Relaxed surfaces of Ag2SnSe3 (Cc)

Miller indices refer to the conventional cell with roughly a = 7.5 Å, b = 12.8 Å, c = 28.1 Å, beta = 95.8°. A slab's termination, or an adsorbate's site, needn't be the most stable one. Unless it was free, the lattice is the bulk crystal's, which may come from another functional.

A (021) slab (32 Ag, 48 Se and 16 Sn atoms), relaxed in r2SCAN+rVV10 with the first 38 atoms held:
96
Lattice="7.3378 0 0 1.4227 28.1326 0 0 0 27.7607" pbc="T T F"
Sn 2.533 4.306 11.739
Se 3.959 14.026 11.672
Se 7.556 24.553 11.724
Ag 2.872 25.105 11.705
Sn 6.449 14.856 11.758
Se 2.266 6.895 12.168
Ag 4.796 7.572 12.233
Se 6.232 17.448 12.178
Sn 1.41 18.218 12.402
Se 2.514 27.64 12.674
Ag 3.603 0.058 12.784
Se 5.187 10.097 13.068
Se 1.143 20.731 13.158
Se 3.631 2.753 13.383
Ag 3.673 21.368 13.398
Ag 7.269 11.504 13.68
Se 7.709 14.022 13.77
Se 4.064 24.002 13.761
Ag 6.146 25.535 13.831
Ag 5.887 3.809 13.95
Ag 2.961 14.81 14.036
Se 6.106 6.423 14.235
Se 2.717 17.333 14.363
Sn 1.167 7.114 14.544
Ag 5.389 17.799 14.66
Se 6.586 27.835 14.861
Ag 0.416 0.528 14.968
Se 1.341 9.694 15.139
Se 5.167 20.333 15.276
Ag 3.995 10.181 15.4
Se 3.637 12.883 15.647
Se 7.683 24.037 15.585
Ag 2.843 3.486 15.725
Se 0.171 2.936 15.787
Ag 6.149 13.426 15.79
Ag 7.447 21.53 15.851
Sn 2.815 24.414 15.901
Se 2.621 6.032 16.289
Se 7.495 26.133 7.354
Se 2.663 8.499 7.689
Sn 5.23 8.939 7.958
Ag 1.308 24.066 8.062
Se 0.982 1.254 8.435
Ag 2.49 26.82 8.434
Ag 2.996 6.282 8.665
Se 8.202 21.696 8.782
Se 5.065 11.435 8.965
Se 7.1 14.718 9.31
Ag 3.319 1.363 9.367
Ag 2.272 19.751 9.376
Se 4.091 25.084 9.357
Se 3.69 4.051 9.491
Ag 3.199 22.634 9.625
Sn 6.499 25.885 9.668
Ag 7.461 12.18 9.926
Ag 1.526 8.525 9.997
Se 6.314 7.788 10.079
Ag 2.106 14.553 10.093
Se 2.505 17.428 10.193
Ag 5.791 5.342 10.301
Se 5.099 0.159 10.668
Ag 4.605 18.79 10.723
Sn 0.273 1.08 10.847
Se 4.885 21.279 11.017
Sn 7.293 22.009 11.21
Sn 3.98 11.377 11.264
Se 1.544 10.731 11.433
Se 7.336 3.563 11.607
Se 6.202 16.133 16.391
Ag 1.173 17.362 16.568
Ag 5.351 6.291 16.701
Se 2.882 26.912 16.719
Sn 5.355 27.778 17.091
Se 5.24 8.972 17.268
Sn 3.648 20.468 17.303
Se 1.232 19.848 17.421
Sn 7.587 9.884 17.532
Ag 6.027 24.146 17.551
Se 3.798 2.117 17.838
Se 7.557 12.5 17.849
Se 3.719 23.059 17.935
Ag 0.704 6.307 18.035
Sn 2.726 13.451 17.955
Sn 6.348 2.875 18.061
Se 2.528 15.977 18.48
Sn 5.048 16.816 18.56
Ag 8.453 27.623 18.624
Ag 3.471 9.925 18.836
Se 5.904 5.21 18.944
Se 6.287 26.345 18.923
Se 4.969 19.317 19.156
Se 1.366 8.583 19.33
Se 0.561 1.635 19.565
Ag 5.873 13.636 19.571
Se 3.766 12.239 19.887
Se 6.466 15.914 20.394

A (021) slab (32 Ag, 48 Se and 16 Sn atoms), relaxed in r2SCAN+rVV10 with the first 36 atoms held:
96
Lattice="7.3378 0 0 1.4227 28.1326 0 0 0 26.6145" pbc="T T F"
Se 5.935 8.334 11.021
Se 2.564 18.888 11.032
Ag 1.127 9.011 11.087
Sn 5.079 19.657 11.256
Se 4.761 0.947 11.527
Ag 7.272 1.497 11.638
Se 1.518 11.536 11.922
Se 4.811 22.17 12.012
Se 7.3 4.192 12.237
Ag 7.342 22.807 12.252
Ag 3.6 12.943 12.534
Se 4.04 15.461 12.623
Se 7.732 25.441 12.615
Ag 2.477 26.974 12.685
Ag 2.218 5.248 12.804
Ag 6.63 16.249 12.89
Se 2.437 7.862 13.088
Se 6.385 18.772 13.217
Sn 4.836 8.553 13.398
Ag 1.72 19.238 13.514
Se 1.494 1.142 13.714
Ag 4.084 1.967 13.822
Se 5.01 11.133 13.993
Se 1.498 21.772 14.13
Ag 7.664 11.62 14.254
Se 4.014 25.476 14.438
Se 7.306 14.323 14.501
Se 3.84 4.375 14.641
Ag 6.512 4.925 14.579
Ag 2.48 14.865 14.644
Ag 3.778 22.969 14.705
Sn 6.484 25.853 14.755
Se 6.29 7.471 15.143
Ag 1.232 8.799 15.154
Se 2.508 17.548 15.293
Ag 4.763 18.746 15.251
Se 4.976 1.771 7.46
Se 4.813 23.503 7.78
Se 1.201 12.407 7.896
Se 7.062 5.744 8.244
Se 3.539 15.869 8.175
Se 7.855 27.027 8.169
Ag 6.932 3.17 8.281
Sn 7.684 9.851 8.251
Ag 5.682 21.264 8.277
Sn 3.145 27.222 8.259
Ag 6.988 24.669 8.53
Se 2.611 8.774 8.745
Ag 3.528 13.293 8.745
Ag 4.837 10.021 9.124
Ag 5.853 16.277 9.051
Se 6.278 19.002 9.079
Ag 2.033 6.285 9.244
Se 1.373 1.575 9.388
Sn 3.842 2.295 9.603
Ag 8.249 20.522 9.779
Se 1.259 22.995 9.836
Sn 3.715 23.634 10.074
Sn 7.615 12.912 10.218
Se 5.186 12.222 10.362
Se 3.676 4.789 10.502
Ag 6.823 26.736 10.513
Sn 6.134 5.694 10.571
Se 7.686 15.492 10.605
Sn 2.854 16.297 10.561
Se 3.996 26.108 10.666
Se 5.189 0.224 15.625
Sn 0.352 0.948 15.931
Se 5.024 21.21 16.159
Sn 7.421 22.008 16.194
Sn 3.929 11.445 16.41
Se 1.446 10.94 16.488
Se 7.426 3.467 16.617
Se 3.981 14.07 16.691
Sn 2.527 4.414 16.801
Sn 6.474 15.029 16.812
Se 7.668 24.589 16.761
Ag 3.262 25.389 16.916
Se 2.012 6.894 17.286
Se 6.251 17.566 17.287
Ag 3.542 1.151 17.498
Sn 1.446 18.316 17.478
Ag 5.918 8.188 17.62
Ag 3.555 22.549 17.801
Se 2.835 27.856 17.833
Se 1.352 20.879 18.106
Ag 5.837 5.029 18.194
Ag 6.917 11.726 18.21
Ag 5.652 24.56 18.262
Ag 2.394 15.231 18.425
Se 4.849 10.312 18.45
Se 3.877 3.431 18.677
Se 7.596 6.73 18.896
Se 7.487 14.09 18.9
Se 2.883 17.531 19.329
Se 3.422 24.549 19.337
